Relaxed surfaces of Ta4Nb2C5 (C2/m)

Miller indices refer to the conventional cell with roughly a = 5.5 Å, b = 9.5 Å, c = 5.5 Å, beta = 109.6°. A slab's termination, or an adsorbate's site, needn't be the most stable one. Unless it was free, the lattice is the bulk crystal's, which may come from another functional.

A (10-1) slab (20 C, 8 Nb and 16 Ta atoms), relaxed in RPBE:
44
Lattice="6.3474 0 0 0 9.5042 0 0 0 21.8372" pbc="T T F"
C 1.596 4.752 7.424
C 1.588 1.605 7.516
C 4.761 1.657 7.454
C 4.761 7.847 7.454
C 1.588 7.899 7.516
Nb 3.196 0 7.678
Nb 6.319 0 7.707
Ta 0.071 3.096 7.683
Ta 3.103 3.071 7.69
Ta 0.071 6.408 7.683
Ta 3.103 6.433 7.69
Nb 1.591 4.752 9.745
C 0 0 9.785
Ta 4.759 1.595 9.82
C 0 3.117 9.779
C 3.169 3.155 9.775
C 3.169 6.35 9.775
C 0 6.387 9.779
Ta 4.759 7.909 9.82
Ta 1.579 1.591 9.866
Nb 4.766 4.752 9.903
Ta 1.579 7.913 9.866
Nb 6.338 0 11.934
Ta 3.177 3.161 11.971
Ta 6.344 3.157 12.017
Ta 3.177 6.343 11.971
Ta 6.344 6.347 12.017
Nb 3.165 0 12.092
C 1.587 1.597 12.062
C 4.756 1.635 12.058
C 4.756 4.752 12.052
C 1.587 7.907 12.062
C 4.756 7.869 12.058
Ta 1.653 1.681 14.148
Nb 4.784 4.752 14.131
Ta 1.653 7.823 14.148
Ta 4.685 1.656 14.154
Nb 1.56 4.752 14.159
Ta 4.685 7.848 14.154
C 3.168 3.147 14.321
C 3.168 6.357 14.321
C 3.16 0 14.413
C 6.343 3.095 14.383
C 6.343 6.409 14.383

A (10-1) slab with H added as an adsorbate (20 C, 1 H, 8 Nb and 16 Ta atoms), relaxed in RPBE with the first 22 atoms held:
45
Lattice="6.3474 0 0 0 9.5042 0 0 0 21.8372" pbc="T T F"
C 4.761 1.657 6.204
C 1.596 4.752 6.174
C 4.761 7.847 6.204
C 1.588 1.605 6.266
C 1.588 7.899 6.266
Nb 3.196 0 6.428
Ta 0.071 3.096 6.433
Ta 3.103 3.071 6.44
Ta 0.071 6.408 6.433
Ta 3.103 6.433 6.44
Nb 6.319 0 6.457
C 0 0 8.535
C 0 3.117 8.529
C 3.169 3.155 8.525
Nb 1.591 4.752 8.495
C 3.169 6.35 8.525
C 0 6.387 8.529
Ta 1.579 1.591 8.616
Ta 4.759 1.595 8.57
Ta 1.579 7.913 8.616
Ta 4.759 7.909 8.57
Nb 4.766 4.752 8.653
Nb 6.329 0 10.671
Ta 3.178 3.163 10.72
Ta 3.178 6.341 10.72
Nb 3.163 0 10.846
C 1.586 1.6 10.811
C 4.754 1.631 10.823
Ta 6.327 3.149 10.764
C 4.754 4.752 10.805
Ta 6.327 6.355 10.764
C 1.586 7.904 10.811
C 4.754 7.873 10.823
Ta 4.705 1.602 12.935
Ta 1.651 1.706 12.89
Nb 1.543 4.752 12.94
Nb 4.78 4.752 12.884
Ta 1.651 7.798 12.89
Ta 4.705 7.902 12.935
C 3.045 0 13.121
C 3.169 3.146 13.069
C 6.34 3.109 13.135
C 3.169 6.359 13.069
C 6.34 6.395 13.135
H 5.534 0 13.838

A (10-1) slab with H added as an adsorbate (20 C, 1 H, 8 Nb and 16 Ta atoms), relaxed in RPBE with the first 22 atoms held:
45
Lattice="6.3474 0 0 0 9.5042 0 0 0 21.8372" pbc="T T F"
C 4.761 1.657 6.204
C 1.596 4.752 6.174
C 4.761 7.847 6.204
C 1.588 1.605 6.266
C 1.588 7.899 6.266
Nb 3.196 0 6.428
Ta 0.071 3.096 6.433
Ta 3.103 3.071 6.44
Ta 0.071 6.408 6.433
Ta 3.103 6.433 6.44
Nb 6.319 0 6.457
C 0 0 8.535
C 0 3.117 8.529
C 3.169 3.155 8.525
Nb 1.591 4.752 8.495
C 3.169 6.35 8.525
C 0 6.387 8.529
Ta 1.579 1.591 8.616
Ta 4.759 1.595 8.57
Ta 1.579 7.913 8.616
Ta 4.759 7.909 8.57
Nb 4.766 4.752 8.653
Nb 6.337 0 10.683
Ta 3.176 3.164 10.72
Ta 3.176 6.34 10.72
Nb 3.162 0 10.836
C 1.586 1.599 10.814
C 4.756 1.635 10.81
Ta 6.344 3.157 10.762
C 4.755 4.752 10.804
Ta 6.344 6.347 10.762
C 1.586 7.905 10.814
C 4.756 7.869 10.81
Ta 4.691 1.648 12.902
Ta 1.654 1.686 12.897
Nb 1.556 4.752 12.923
Nb 4.781 4.752 12.88
Ta 1.654 7.818 12.897
Ta 4.691 7.856 12.902
H 6.228 0 12.997
C 6.344 3.103 13.129
C 3.164 3.155 13.071
C 3.164 6.349 13.071
C 6.344 6.401 13.129
C 3.145 0 13.157

A (10-1) slab with H added as an adsorbate (20 C, 1 H, 8 Nb and 16 Ta atoms), relaxed in RPBE with the first 22 atoms held:
45
Lattice="6.3474 0 0 0 9.5042 0 0 0 21.8372" pbc="T T F"
C 4.761 1.657 6.204
C 1.596 4.752 6.174
C 4.761 7.847 6.204
C 1.588 1.605 6.266
C 1.588 7.899 6.266
Nb 3.196 0 6.428
Ta 0.071 3.096 6.433
Ta 3.103 3.071 6.44
Ta 0.071 6.408 6.433
Ta 3.103 6.433 6.44
Nb 6.319 0 6.457
C 0 0 8.535
C 0 3.117 8.529
C 3.169 3.155 8.525
Nb 1.591 4.752 8.495
C 3.169 6.35 8.525
C 0 6.387 8.529
Ta 1.579 1.591 8.616
Ta 4.759 1.595 8.57
Ta 1.579 7.913 8.616
Ta 4.759 7.909 8.57
Nb 4.766 4.752 8.653
Nb 6.338 0 10.69
Ta 3.178 3.165 10.716
Ta 3.178 6.339 10.716
C 1.585 1.601 10.818
C 4.756 1.637 10.811
Ta 6.346 3.163 10.759
C 4.757 4.752 10.794
Ta 6.346 6.341 10.759
C 1.585 7.904 10.818
C 4.756 7.867 10.811
Nb 3.151 0 10.905
Ta 1.63 1.724 12.902
Ta 4.703 1.68 12.905
Nb 1.567 4.752 12.914
Nb 4.795 4.752 12.872
Ta 1.63 7.78 12.902
Ta 4.703 7.824 12.905
C 0.003 3.114 13.127
C 3.173 3.163 13.066
C 3.173 6.341 13.066
C 0.003 6.39 13.127
C 3.253 0 13.219
H 2.31 0 14.007

A (10-1) slab with OH added as an adsorbate (20 C, 1 H, 8 Nb, 1 O and 16 Ta atoms), relaxed in RPBE with the first 22 atoms held:
46
Lattice="6.3474 0 0 0 9.5042 0 0 0 21.8372" pbc="T T F"
C 4.761 1.657 6.204
C 1.596 4.752 6.174
C 4.761 7.847 6.204
C 1.588 1.605 6.266
C 1.588 7.899 6.266
Nb 3.196 0 6.428
Ta 0.071 3.096 6.433
Ta 3.103 3.071 6.44
Ta 0.071 6.408 6.433
Ta 3.103 6.433 6.44
Nb 6.319 0 6.457
C 0 0 8.535
C 0 3.117 8.529
C 3.169 3.155 8.525
Nb 1.591 4.752 8.495
C 3.169 6.35 8.525
C 0 6.387 8.529
Ta 1.579 1.591 8.616
Ta 4.759 1.595 8.57
Ta 1.579 7.913 8.616
Ta 4.759 7.909 8.57
Nb 4.766 4.752 8.653
Nb 6.314 0 10.685
Ta 3.184 3.161 10.724
Ta 3.184 6.343 10.724
Nb 3.166 0 10.846
C 1.588 1.598 10.8
C 4.751 1.63 10.827
Ta 6.315 3.144 10.768
C 4.754 4.752 10.805
Ta 6.315 6.36 10.767
C 1.588 7.906 10.8
C 4.751 7.874 10.827
Ta 1.647 1.713 12.869
Nb 1.552 4.752 12.933
Nb 4.792 4.752 12.891
Ta 1.647 7.79 12.869
Ta 4.708 1.598 12.98
Ta 4.708 7.905 12.979
C 3.009 0 13.059
C 3.185 3.136 13.079
C 6.342 3.106 13.149
C 3.185 6.367 13.079
C 6.342 6.397 13.149
O 5.21 0.001 14.453
H 6.151 0.001 14.71

A (10-1) slab with OH added as an adsorbate (20 C, 1 H, 8 Nb, 1 O and 16 Ta atoms), relaxed in RPBE with the first 22 atoms held:
46
Lattice="6.3474 0 0 0 9.5042 0 0 0 21.8372" pbc="T T F"
C 4.761 1.657 6.204
C 1.596 4.752 6.174
C 4.761 7.847 6.204
C 1.588 1.605 6.266
C 1.588 7.899 6.266
Nb 3.196 0 6.428
Ta 0.071 3.096 6.433
Ta 3.103 3.071 6.44
Ta 0.071 6.408 6.433
Ta 3.103 6.433 6.44
Nb 6.319 0 6.457
C 0 0 8.535
C 0 3.117 8.529
C 3.169 3.155 8.525
Nb 1.591 4.752 8.495
C 3.169 6.35 8.525
C 0 6.387 8.529
Ta 1.579 1.591 8.616
Ta 4.759 1.595 8.57
Ta 1.579 7.913 8.616
Ta 4.759 7.909 8.57
Nb 4.766 4.752 8.653
Nb 6.31 0.023 10.698
Ta 3.211 3.134 10.728
Ta 3.177 6.346 10.72
Nb 3.179 0.023 10.845
C 1.587 1.606 10.806
C 4.758 1.623 10.829
Ta 6.31 3.13 10.776
C 4.756 4.754 10.798
Ta 6.34 6.349 10.762
C 1.588 7.92 10.803
C 4.751 7.875 10.806
Ta 1.671 1.713 12.88
Nb 4.785 4.75 12.882
Nb 1.559 4.784 12.901
Ta 1.634 7.833 12.876
Ta 4.662 7.833 12.898
C 0.018 3.142 13.11
C 3.173 3.163 13.082
C 3.153 6.362 13.073
C 6.33 6.412 13.135
C 3.119 9.501 13.135
Ta 4.696 1.649 13.163
O 4.988 1.298 15.092
H 5.653 1.821 15.562
